Relaxed structures: R-3m YOF(0001) on P-3m1 Pr2O3(0001)

1 cell of YOF(0001) on 1 of Pr2O3(0001), with [11-20] along [11-20]; the film is strained by +2.5% and +2.5% in the plane and −2.2% along its normal. The learned potential PET-MAD placed the film on the substrate, for up to three pairs of terminations. DFT then relaxed up to 6 Å on each side of the interface, with the rest of the substrate held and the rest of the film rigid, and the same atoms of each slab alone.

The interface (6 F, 15 O, 6 Pr and 6 Y atoms), relaxed in r2SCAN+rVV10:
33
Lattice="3.8818 0 0 -1.9409 3.3617 0 0 0 50.4" pbc="T T F"
O -0.001 2.239 7.532
Pr 1.939 1.116 8.189
O 0.003 0.006 9.742
Pr -0.002 2.24 11.256
O 1.943 1.121 11.939
O 0 2.241 13.731
Pr 1.941 1.121 14.38
O 0 0 15.867
Pr 0 2.241 17.354
O 1.941 1.121 18.003
O 0 2.241 19.769
Pr 1.941 1.121 20.419
O 0 0 21.917
Pr 0 2.243 23.424
O 1.941 1.122 24.135
F 0 2.243 25.78
Y 1.942 1.122 26.678
O 0.001 0.002 27.199
O 1.942 1.123 28.919
Y 0.001 0.002 29.439
F 0.001 2.243 30.445
F 0.001 0.002 31.809
Y 0.001 2.243 32.814
O 1.942 1.122 33.338
O 0.001 2.243 35.055
Y 1.942 1.123 35.578
F 0.001 0.002 36.584
F 1.942 1.123 37.949
Y -0.001 0.003 38.964
O 0.002 2.243 39.496
O 0.002 0.002 41.176
Y 0.001 2.242 41.715
F 1.945 1.126 42.722

The strained slab of R-3m YOF(0001) alone (6 F, 6 O and 6 Y atoms), relaxed in r2SCAN+rVV10:
18
Lattice="3.8818 0 0 -1.9409 3.3617 0 0 0 30.24" pbc="T T F"
F 0.002 2.251 6.607
Y 1.942 1.13 7.615
O 0.001 0.01 8.148
O 1.942 1.131 9.829
Y 0.001 0.01 10.361
F 0.001 2.252 11.367
F 0.001 0.011 12.742
Y 0.001 2.252 13.746
O 1.942 1.131 14.27
O 0 2.251 15.988
Y 1.942 1.131 16.511
F 0.001 0.01 17.517
F 1.942 1.131 18.882
Y -0.001 0.011 19.897
O 0.002 2.252 20.429
O 0.002 0.01 22.109
Y 0 2.25 22.648
F 1.944 1.135 23.655
